Relaxed crystal structures

Cu4PtO5 (P2/m), relaxed in r2SCAN:
{"group": "P2/m", "cell": {"a": 4.187, "b": 5.172, "c": 10.518, "beta": 100.35}, "sites": [["Cu", "1a", 0, 0, 0], ["Cu", "1e", 0.5, 0.5, 0], ["Cu", "2m", 0.1977, 0, 0.3945], ["Cu", "2m", 0.4103, 0, 0.8074], ["Cu", "2n", 0.0693, 0.5, 0.1985], ["Pt", "2n", 0.3086, 0.5, 0.6059], ["O", "2k", 0, 0.2436, 0.5], ["O", "4o", 0.2081, 0.2492, 0.9057], ["O", "4o", 0.3833, 0.2487, 0.2907]]}

LaCu2O4 (I41/a), relaxed in r2SCAN:
{"group": "I4_1/a", "origin": 2, "cell": {"a": 5.877, "c": 9.737}, "sites": [["La", "4b", 0, 0.25, 0.625], ["Cu", "8c", 0, 0, 0], ["O", "16f", 0.2747, 0.1074, 0.0762]]}

Cu4Rh5O10 (C2/m), relaxed in r2SCAN:
{"group": "C2/m", "cell": {"a": 5.347, "b": 15.419, "c": 5.941, "beta": 107.84}, "sites": [["Cu", "4g", 0, 0.206, 0], ["Cu", "4g", 0, 0.3952, 0], ["Rh", "2d", 0, 0.5, 0.5], ["Rh", "4h", 0, 0.0985, 0.5], ["Rh", "4h", 0, 0.2996, 0.5], ["O", "4i", 0.1106, 0, 0.3362], ["O", "8j", 0.1078, 0.2005, 0.3217], ["O", "8j", 0.1053, 0.3998, 0.3213]]}

Cu3O4 (Pm-3n), relaxed in r2SCAN:
{"group": "Pm-3n", "cell": {"a": 5.241}, "sites": [["Cu", "6c", 0.25, 0, 0.5], ["O", "8e", 0.25, 0.25, 0.25]]}

LiCu3O4 (Pm-3n), relaxed in r2SCAN:
{"group": "Pm-3n", "cell": {"a": 5.338}, "sites": [["Li", "2a", 0, 0, 0], ["Cu", "6c", 0.25, 0, 0.5], ["O", "8e", 0.25, 0.25, 0.25]]}

LuCu3O4 (Pm-3n), relaxed in r2SCAN:
{"group": "Pm-3n", "cell": {"a": 5.557}, "sites": [["Lu", "2a", 0, 0, 0], ["Cu", "6c", 0.25, 0, 0.5], ["O", "8e", 0.25, 0.25, 0.25]]}
